Relaxed structures from a DFT study of SiH2(NEt2)2 adsorbed on hydroxylated hexagonal La2O3(0001), with 10.0 OH per nm²

They can include metastable forms and reference structures, such as a clean host or a free molecule. Learned potentials proposed many of the starting structures, and made any amorphous part.

A slab (C8H34La36N2O60Si), relaxed in r2SCAN+rVV10 with the first 45 atoms held:
141
Lattice="11.7859 0 0 -5.893 10.2069 0 0 0 36" pbc="T T F"
O 1.963 1.134 5
O 5.891 1.134 5
O 9.82 1.134 5
O -0.001 4.536 5
O 3.927 4.536 5
O 7.856 4.536 5
O -1.966 7.938 5
O 1.963 7.938 5
O 5.891 7.938 5
La -0.001 2.267 5.603
La 3.928 2.267 5.603
La 7.856 2.267 5.603
La -1.965 5.67 5.603
La 1.963 5.67 5.603
La 5.892 5.67 5.603
La -3.93 9.072 5.603
La -0.001 9.072 5.603
La 3.928 9.072 5.603
O 3.926 0 7.106
O 7.855 0 7.106
O 11.784 0 7.106
O 1.962 3.402 7.106
O 5.891 3.402 7.106
O 9.82 3.402 7.106
O -0.002 6.805 7.106
O 3.926 6.805 7.106
O 7.855 6.805 7.106
La 1.96 1.131 8.585
La 5.888 1.131 8.585
La 9.817 1.131 8.585
La -0.005 4.533 8.585
La 3.924 4.533 8.585
La 7.853 4.533 8.585
La -1.969 7.936 8.585
La 1.96 7.936 8.585
La 5.888 7.936 8.585
O -0.004 2.265 9.241
O 3.924 2.265 9.241
O 7.853 2.265 9.241
O -1.968 5.668 9.241
O 1.96 5.668 9.241
O 5.889 5.668 9.241
O -3.933 9.07 9.241
O -0.004 9.07 9.241
O 3.924 9.07 9.241
O 1.935 1.13 10.964
O 5.895 1.077 11.006
O 9.834 1.14 10.952
O 5.89 7.974 10.988
O -0.004 4.598 11.139
O -1.944 7.934 11.134
O 1.923 7.911 11.09
O 3.954 4.539 11.237
O 7.824 4.527 11.176
La 0.009 2.235 11.714
La 3.881 2.174 11.71
La 7.896 2.19 11.671
La -2.024 5.664 11.718
La 1.997 5.671 11.714
La 0.006 9.103 11.684
La 3.95 9.091 11.721
La 5.91 5.799 11.767
La -3.977 9.11 11.771
O 11.63 0.215 13.128
O 5.945 2.747 13.214
O -4.098 7.115 13.209
O 8.106 0.1 13.32
O 3.68 0.218 13.346
O 2.083 3.003 13.349
O 9.737 3.055 13.32
O 4.066 7.14 13.297
H 5.899 3.613 13.704
O -0.024 8.623 14.012
O -1.678 5.78 14.07
O 1.603 5.805 14.076
O 5.899 5.101 14.275
La 9.892 1.083 14.641
La 8.16 4.515 14.747
La 3.607 4.601 14.684
La 5.926 0.747 14.779
La 5.848 7.463 14.9
La -2.081 7.922 14.872
La 2.159 1.282 14.978
La 2.02 7.929 14.987
La -0.029 4.542 15.184
O -4.303 9.183 15.361
O 7.805 2.234 15.618
O 4.377 2.459 15.639
O 4.193 9.133 15.69
O -0.062 1.965 15.957
O 3.854 6.407 16.229
O 7.897 6.526 16.179
O 2.075 3.807 16.307
O 0.003 6.824 16.268
H -4.162 9.172 16.317
O -1.756 9.932 16.296
H 7.856 1.971 16.546
O -2.056 4.305 16.535
O 1.309 9.778 16.479
H 4.171 2.515 16.579
H 4.443 9.401 16.602
H 8.23 6.15 17.002
H -2.003 3.51 17.09
H 0.654 9.382 17.066
H 1.751 3.487 17.181
H 3.72 6.301 17.174
H -0.092 6.786 17.224
H -1.73 10.115 17.238
H 1.444 0.91 17.378
Si 0.019 1.565 17.619
H 10.392 2.152 17.874
H 3.028 8.584 18.028
H -4.646 9.24 17.951
H 5.794 8.115 18.117
N 5.316 10.173 18.244
H 1.429 5.448 18.346
H -0.735 4.152 18.528
C 6.218 9.057 18.506
N 0.834 2.794 18.658
H 9.345 0.721 18.76
H 2.404 1.505 19.042
C 3.348 8.81 19.047
C 4.116 10.128 19.091
C 0.105 3.945 19.191
C 0.957 5.208 19.304
H 2.791 3.188 19.362
H 3.929 7.969 19.431
C 1.997 2.43 19.462
H 0.333 6.053 19.607
H 2.449 8.894 19.661
H 1.75 5.112 20.05
H -4.468 7.997 20.027
C 6.628 8.841 19.961
H 10.26 0.147 20.139
H -0.336 3.724 20.175
H -4.65 9.725 20.351
H 5.779 8.626 20.611
C 1.706 2.225 20.947
H 0.857 1.554 21.086
H 2.575 1.791 21.447
H 1.473 3.164 21.452

A slab (C8H34La36N2O60Si), relaxed in r2SCAN+rVV10 with the first 45 atoms held:
141
Lattice="11.7859 0 0 -5.893 10.2069 0 0 0 36" pbc="T T F"
O 1.963 1.134 5
O 5.891 1.134 5
O 9.82 1.134 5
O -0.001 4.536 5
O 3.927 4.536 5
O 7.856 4.536 5
O -1.966 7.938 5
O 1.963 7.938 5
O 5.891 7.938 5
La -0.001 2.267 5.603
La 3.928 2.267 5.603
La 7.856 2.267 5.603
La -1.965 5.67 5.603
La 1.963 5.67 5.603
La 5.892 5.67 5.603
La -3.93 9.072 5.603
La -0.001 9.072 5.603
La 3.928 9.072 5.603
O 3.926 0 7.106
O 7.855 0 7.106
O 11.784 0 7.106
O 1.962 3.402 7.106
O 5.891 3.402 7.106
O 9.82 3.402 7.106
O -0.002 6.805 7.106
O 3.926 6.805 7.106
O 7.855 6.805 7.106
La 1.96 1.131 8.585
La 5.888 1.131 8.585
La 9.817 1.131 8.585
La -0.005 4.533 8.585
La 3.924 4.533 8.585
La 7.853 4.533 8.585
La -1.969 7.936 8.585
La 1.96 7.936 8.585
La 5.888 7.936 8.585
O -0.004 2.265 9.241
O 3.924 2.265 9.241
O 7.853 2.265 9.241
O -1.968 5.668 9.241
O 1.96 5.668 9.241
O 5.889 5.668 9.241
O -3.933 9.07 9.241
O -0.004 9.07 9.241
O 3.924 9.07 9.241
O 5.873 1.046 11.013
O 1.89 1.166 11.044
O 9.894 1.183 11.037
O 5.886 7.936 10.973
O 3.969 4.581 11.098
O 7.774 4.58 11.074
O -1.904 7.872 11.129
O 1.947 7.89 11.144
O -0.003 4.559 11.243
La 3.904 2.223 11.674
La 7.851 2.218 11.682
La -2.067 5.623 11.746
La 5.885 5.78 11.731
La -3.95 9.08 11.745
La 0.011 9.071 11.658
La 3.982 9.122 11.748
La -0.009 2.252 11.799
La 2.034 5.622 11.776
O 5.851 2.789 13.193
O 2.494 3.21 13.318
O -4.012 7.145 13.314
O -5.698 9.879 13.256
O 3.646 0.135 13.41
O 8.137 0.252 13.356
O 9.12 3.255 13.36
O 4.03 7.376 13.377
H 5.847 3.666 13.658
O 0.038 8.67 14.005
O -1.655 5.826 14.115
O 5.8 5.2 14.215
O 1.733 5.79 14.187
O -0.147 2.393 14.325
La 5.869 0.806 14.711
La 1.874 1.313 14.666
La 8.022 4.718 14.815
La 5.916 7.843 14.751
La 9.567 1.419 14.903
La 3.672 4.553 14.944
La -1.993 7.944 14.877
La 2.1 7.988 14.891
La -0.02 4.621 15.238
O 4.098 2.209 15.684
O 7.299 2.553 15.741
O 4.615 9.582 15.887
O -3.877 9.469 15.969
O 3.903 6.686 16.225
O 1.799 10.021 16.207
O 7.886 6.662 16.266
O -0.051 6.925 16.293
O 1.794 3.532 16.403
O -1.971 3.614 16.388
H -2.28 9.899 16.537
H 4.113 2.07 16.65
H 7.367 2.325 16.675
H 4.12 9.386 16.69
O -1.302 9.819 16.66
H -4.118 9.191 16.859
H 1.377 10.162 17.072
H -3.835 6.736 17.222
H 3.908 6.721 17.186
H -0.066 7.34 17.165
H 2.07 3.207 17.264
H 9.579 3.619 17.32
H 5.516 3.731 17.294
H 2.073 8.172 18.03
H 6.227 0.512 18.138
C 5.162 3.942 18.308
H 4.142 4.338 18.25
Si -1.084 10.149 18.383
H -2.516 9.637 18.639
H 2.231 1.306 18.658
H 5.792 4.731 18.728
N 4.291 1.626 18.776
H 1.557 6.804 19.024
H -2.016 7.529 18.979
H 6.239 2.268 19.117
H 2.692 2.949 19.101
C 1.933 7.83 19.059
C 5.226 2.676 19.171
C 2.937 1.888 19.26
N -0.38 8.782 19.257
H -0.585 6.72 19.584
H 2.911 7.813 19.552
C -1.18 7.639 19.678
H 1.375 9.786 19.734
C 0.974 8.771 19.79
H 5.065 2.96 20.22
C 2.714 1.557 20.732
H 2.871 0.491 20.897
H 0.959 8.507 20.856
H 1.697 1.81 21.041
C -1.735 7.741 21.096
H -2.421 8.585 21.168
H 3.404 2.105 21.375
H -2.277 6.832 21.372
H -0.939 7.888 21.828

A slab (C8H34La36N2O60Si), relaxed in r2SCAN+rVV10 with the first 45 atoms held:
141
Lattice="11.7859 0 0 -5.893 10.2069 0 0 0 36" pbc="T T F"
O 1.963 1.134 5
O 5.891 1.134 5
O 9.82 1.134 5
O -0.001 4.536 5
O 3.927 4.536 5
O 7.856 4.536 5
O -1.966 7.938 5
O 1.963 7.938 5
O 5.891 7.938 5
La -0.001 2.267 5.603
La 3.928 2.267 5.603
La 7.856 2.267 5.603
La -1.965 5.67 5.603
La 1.963 5.67 5.603
La 5.892 5.67 5.603
La -3.93 9.072 5.603
La -0.001 9.072 5.603
La 3.928 9.072 5.603
O 3.926 0 7.106
O 7.855 0 7.106
O 11.784 0 7.106
O 1.962 3.402 7.106
O 5.891 3.402 7.106
O 9.82 3.402 7.106
O -0.002 6.805 7.106
O 3.926 6.805 7.106
O 7.855 6.805 7.106
La 1.96 1.131 8.585
La 5.888 1.131 8.585
La 9.817 1.131 8.585
La -0.005 4.533 8.585
La 3.924 4.533 8.585
La 7.853 4.533 8.585
La -1.969 7.936 8.585
La 1.96 7.936 8.585
La 5.888 7.936 8.585
O -0.004 2.265 9.241
O 3.924 2.265 9.241
O 7.853 2.265 9.241
O -1.968 5.668 9.241
O 1.96 5.668 9.241
O 5.889 5.668 9.241
O -3.933 9.07 9.241
O -0.004 9.07 9.241
O 3.924 9.07 9.241
O 5.882 1.036 11.006
O 1.908 1.178 11.011
O 9.869 1.194 11.027
O 5.885 7.94 10.951
O 3.984 4.567 11.108
O 7.784 4.576 11.086
O -0.007 4.561 11.239
O -1.918 7.867 11.17
O 1.939 7.892 11.162
La 3.918 2.209 11.671
La 7.84 2.219 11.686
La 5.886 5.794 11.737
La -3.993 9.113 11.713
La 0.005 9.064 11.674
La 4.004 9.136 11.731
La -0.004 2.224 11.808
La -2.05 5.603 11.764
La 2.035 5.616 11.76
O -5.794 10.057 13.106
O 5.842 2.72 13.241
O 2.496 3.188 13.294
O 9.16 3.259 13.34
O -4.07 7.19 13.307
O 4.088 7.27 13.285
O 3.594 0.086 13.399
O 8.156 0.201 13.398
H 5.901 3.592 13.7
O 0.03 8.623 14.032
O 5.873 5.176 14.246
O 1.724 5.799 14.169
O -1.655 5.86 14.196
O -0.099 2.472 14.376
La 1.903 1.337 14.699
La -2.179 8.076 14.713
La 5.906 0.724 14.834
La 3.703 4.549 14.849
La 5.881 7.729 14.819
La 2.201 8.029 14.777
La 9.649 1.428 14.853
La 8.082 4.693 14.863
La 0.018 4.663 15.289
O 4.178 2.185 15.71
O 7.403 2.485 15.723
O 4.424 9.454 15.717
O -4.181 9.395 15.787
O 3.882 6.62 16.151
O 1.935 3.438 16.345
O 7.893 6.674 16.269
O 1.784 9.957 16.338
O -1.919 3.586 16.401
O -1.127 9.4 16.498
H 7.547 2.249 16.646
H 3.862 2.261 16.616
O 0.347 7.117 16.583
H -0.093 8.012 16.603
H 3.948 9.35 16.55
H -4.054 9.119 16.699
H 3.476 6.559 17.041
H -3.792 6.751 17.221
H 1.343 9.686 17.154
H 9.675 3.6 17.343
H 1.783 3.688 17.263
H -1.425 9.648 17.376
H 0.603 5.199 17.804
H 4.13 4.41 17.88
Si 0.653 6.698 18.264
H 8.77 5.204 18.436
H 2.897 8.485 18.54
H 0.694 8.197 18.599
N 2.388 6.479 18.717
C 4.136 4.678 18.939
H -0.707 4.372 19.024
H 4.945 5.396 19.09
H 4.209 7.465 19.092
H 2.007 4.491 19.172
C 3.131 7.646 19.204
N -0.715 6.41 19.346
C 2.783 5.237 19.374
H 4.38 3.779 19.512
C -2.737 4.931 19.458
H 8.744 3.894 19.636
C -1.23 5.089 19.662
H -0.841 8.41 19.829
H -2.381 7.572 19.928
H 8.47 5.555 20.142
C -1.305 7.473 20.145
H 2.791 5.354 20.467
C 2.831 8.068 20.639
H -0.991 4.806 20.698
H 1.772 8.31 20.742
H 3.414 8.953 20.907
H 3.076 7.285 21.358
C -1.125 7.315 21.654
H -0.07 7.173 21.899
H -1.68 6.462 22.049
H -1.482 8.206 22.174

A slab (C8H34La36N2O60Si), relaxed in r2SCAN+rVV10 with the first 45 atoms held:
141
Lattice="11.7859 0 0 -5.893 10.2069 0 0 0 36" pbc="T T F"
O 1.963 1.134 5
O 5.891 1.134 5
O 9.82 1.134 5
O -0.001 4.536 5
O 3.927 4.536 5
O 7.856 4.536 5
O -1.966 7.938 5
O 1.963 7.938 5
O 5.891 7.938 5
La -0.001 2.267 5.603
La 3.928 2.267 5.603
La 7.856 2.267 5.603
La -1.965 5.67 5.603
La 1.963 5.67 5.603
La 5.892 5.67 5.603
La -3.93 9.072 5.603
La -0.001 9.072 5.603
La 3.928 9.072 5.603
O 3.926 0 7.106
O 7.855 0 7.106
O 11.784 0 7.106
O 1.962 3.402 7.106
O 5.891 3.402 7.106
O 9.82 3.402 7.106
O -0.002 6.805 7.106
O 3.926 6.805 7.106
O 7.855 6.805 7.106
La 1.96 1.131 8.585
La 5.888 1.131 8.585
La 9.817 1.131 8.585
La -0.005 4.533 8.585
La 3.924 4.533 8.585
La 7.853 4.533 8.585
La -1.969 7.936 8.585
La 1.96 7.936 8.585
La 5.888 7.936 8.585
O -0.004 2.265 9.241
O 3.924 2.265 9.241
O 7.853 2.265 9.241
O -1.968 5.668 9.241
O 1.96 5.668 9.241
O 5.889 5.668 9.241
O -3.933 9.07 9.241
O -0.004 9.07 9.241
O 3.924 9.07 9.241
O 5.885 1.045 11.01
O 1.892 1.161 11.042
O 9.89 1.182 11.045
O 5.887 7.936 10.964
O 3.982 4.571 11.099
O 7.782 4.579 11.084
O -1.926 7.881 11.129
O 1.937 7.895 11.133
O -0.003 4.563 11.246
La 3.915 2.213 11.673
La 7.852 2.223 11.678
La 5.886 5.786 11.742
La -0.001 9.068 11.656
La 3.982 9.111 11.745
La 0.001 2.252 11.793
La -2.061 5.628 11.756
La 2.046 5.634 11.753
La -3.973 9.082 11.752
O 5.863 2.778 13.209
O 5.97 9.887 13.244
O 2.518 3.19 13.313
O 9.185 3.261 13.329
O -4.056 7.177 13.325
O 4.045 7.275 13.321
O 3.632 0.147 13.411
O 8.15 0.22 13.385
H 5.879 3.65 13.679
O 0.027 8.665 13.989
O -1.691 5.846 14.14
O 1.718 5.798 14.139
O -0.072 2.393 14.332
O 5.859 5.186 14.253
La 1.96 1.33 14.715
La 5.894 0.771 14.753
La 9.68 1.401 14.799
La 8.063 4.7 14.832
La 5.881 7.838 14.759
La 3.684 4.58 14.874
La -2.027 8.019 14.905
La 2.093 7.993 14.876
La -0.007 4.654 15.205
O 4.182 2.235 15.723
O 7.461 2.445 15.724
O 4.327 9.458 15.837
O -4.111 9.413 15.885
O 3.869 6.62 16.233
O 1.883 3.58 16.329
O 7.918 6.661 16.321
O 0.074 6.899 16.29
O -1.895 3.601 16.412
O 1.66 9.887 16.43
H 7.583 2.046 16.594
H 3.733 9.418 16.599
O -1.141 9.635 16.552
H 4.127 2.21 16.695
H -4.069 8.935 16.719
H 0.894 9.704 16.995
H -1.853 10.11 16.99
H 5.647 3.876 17.062
H -0.058 7.408 17.095
H 1.976 3.28 17.244
H 3.822 6.794 17.177
H 9.469 3.487 17.267
H 7.978 6.563 17.275
H -0.045 2.325 17.569
H 0.912 0.861 17.697
H 5.58 5.379 17.996
C 5.645 4.293 18.073
H 6.262 1.756 18.19
C 0.419 1.641 18.288
H 1.133 5.073 18.44
H 10.436 0.437 18.497
H 6.61 4.045 18.52
H 3.549 4.198 18.53
H -0.458 4.324 18.513
N 4.33 2.292 18.801
H 5.331 0.469 18.888
C 4.481 3.752 18.895
H 2.882 0.162 18.986
C 5.571 1.529 19.009
N 1.457 2.354 19.046
C 11.119 0.998 19.14
C 0.401 4.629 19.117
Si 2.913 1.558 19.494
H 10.528 1.742 19.679
H 0.06 5.402 19.809
H 11.544 0.308 19.873
C 0.987 3.458 19.893
H 4.599 4.081 19.94
C 6.266 1.757 20.348
H 7.166 1.142 20.405
H 6.567 2.799 20.478
H 1.839 3.811 20.483
H 0.251 3.094 20.623
H 3.008 1.551 20.988
H 5.618 1.49 21.184

A slab (H12La36O60), relaxed in r2SCAN+rVV10 with the first 45 atoms held:
108
Lattice="11.7859 0 0 -5.893 10.2069 0 0 0 29" pbc="T T F"
O 1.963 1.134 5
O 5.891 1.134 5
O 9.82 1.134 5
O -0.001 4.536 5
O 3.927 4.536 5
O 7.856 4.536 5
O -1.966 7.938 5
O 1.963 7.938 5
O 5.891 7.938 5
La -0.001 2.267 5.603
La 3.928 2.267 5.603
La 7.856 2.267 5.603
La -1.965 5.67 5.603
La 1.963 5.67 5.603
La 5.892 5.67 5.603
La -3.93 9.072 5.603
La -0.001 9.072 5.603
La 3.928 9.072 5.603
O 3.926 0 7.106
O 7.855 0 7.106
O 11.784 0 7.106
O 1.962 3.402 7.106
O 5.891 3.402 7.106
O 9.82 3.402 7.106
O -0.002 6.805 7.106
O 3.926 6.805 7.106
O 7.855 6.805 7.106
La 1.96 1.131 8.585
La 5.888 1.131 8.585
La 9.817 1.131 8.585
La -0.005 4.533 8.585
La 3.924 4.533 8.585
La 7.853 4.533 8.585
La -1.969 7.936 8.585
La 1.96 7.936 8.585
La 5.888 7.936 8.585
O -0.004 2.265 9.241
O 3.924 2.265 9.241
O 7.853 2.265 9.241
O -1.968 5.668 9.241
O 1.96 5.668 9.241
O 5.889 5.668 9.241
O -3.933 9.07 9.241
O -0.004 9.07 9.241
O 3.924 9.07 9.241
O 5.888 1.063 11.013
O 9.861 1.149 10.975
O 1.922 1.152 10.967
O 5.887 7.974 10.979
O -0.007 4.584 11.145
O -1.942 7.895 11.13
O 1.929 7.893 11.119
O 3.981 4.559 11.171
O 7.8 4.557 11.163
La 3.895 2.201 11.687
La 7.885 2.2 11.683
La 0.006 2.254 11.696
La -2.026 5.628 11.749
La 2.013 5.629 11.739
La -3.961 9.102 11.734
La -0.004 9.087 11.676
La 3.944 9.093 11.724
La 5.892 5.816 11.775
O -0.005 0.21 13.194
O 5.909 2.761 13.241
O 3.621 0.127 13.315
O 8.136 0.089 13.307
O 2.234 3.116 13.254
O 9.533 3.118 13.264
O -4.124 7.211 13.296
O 4.097 7.188 13.29
H 5.888 3.638 13.717
O -0.034 8.685 14.014
O -1.698 5.812 14.126
O 1.639 5.829 14.108
O 5.888 5.117 14.326
La 1.917 1.226 14.716
La 9.924 1.203 14.664
La 5.885 0.766 14.775
La 8.149 4.539 14.804
La 3.61 4.59 14.767
La 5.873 7.52 14.94
La -2.107 7.979 14.884
La 2.057 7.996 14.877
O 0.008 2.308 15.374
La -0.014 4.668 15.362
O 4.074 2.357 15.636
O 7.771 2.252 15.665
O -4.328 9.243 15.694
O 4.222 9.245 15.718
O 3.85 6.565 16.22
O 7.902 6.554 16.22
O -0.031 7.04 16.321
O -1.641 9.954 16.409
H 7.763 1.808 16.524
H 4.038 1.898 16.486
O 1.412 9.85 16.456
H 3.979 9.114 16.641
H -4.03 9.16 16.606
O -2.096 4.352 16.678
O 2.079 4.357 16.651
H -3.512 6.159 17.017
H 3.467 6.154 17.004
H 0.814 9.342 17.015
H 9.627 3.627 17.303
H 2.16 3.664 17.31
H -0.04 6.974 17.281
H -1.307 9.71 17.277
